Relaxed structures: P4/mmm CoPt(101) on P6/mmm TaB2(0001)

2 cells of CoPt(101) on 3 of TaB2(0001), with [11-1] along [1-100]; the film is strained by +1.1% and −0.1% in the plane and −0.5% along its normal. The learned potential PET-MAD placed the film on the substrate, for up to three pairs of terminations. DFT then relaxed up to 6 Å on each side of the interface, with the rest of the substrate held and the rest of the film rigid, and the same atoms of each slab alone.

The strained slab of P4/mmm CoPt(101) alone (12 Co and 12 Pt atoms), relaxed in r2SCAN+rVV10:
24
Lattice="0 5.3381 0 -4.623 -2.6691 0 0 0 24" pbc="T T F"
Pt -2.21 -1.132 6.607
Pt -4.525 0.199 6.606
Co -4.565 -2.529 6.689
Co -2.256 1.483 6.667
Co -3.027 0.102 8.748
Co -0.724 4.099 8.749
Pt -0.708 1.457 8.78
Pt -3.017 2.784 8.775
Co -3.81 -1.249 10.927
Pt -1.5 0.091 10.921
Pt -3.812 1.422 10.919
Co -1.5 2.761 10.916
Co -4.598 -2.609 13.078
Pt -2.286 -1.275 13.078
Pt -4.598 0.06 13.078
Co -2.286 1.394 13.078
Co -3.075 0.028 15.235
Pt -0.764 1.362 15.235
Pt -3.075 2.697 15.235
Co -0.764 4.031 15.235
Co -3.864 -1.339 17.392
Pt -1.553 -0.005 17.392
Pt -3.864 1.33 17.392
Co -1.553 2.664 17.392
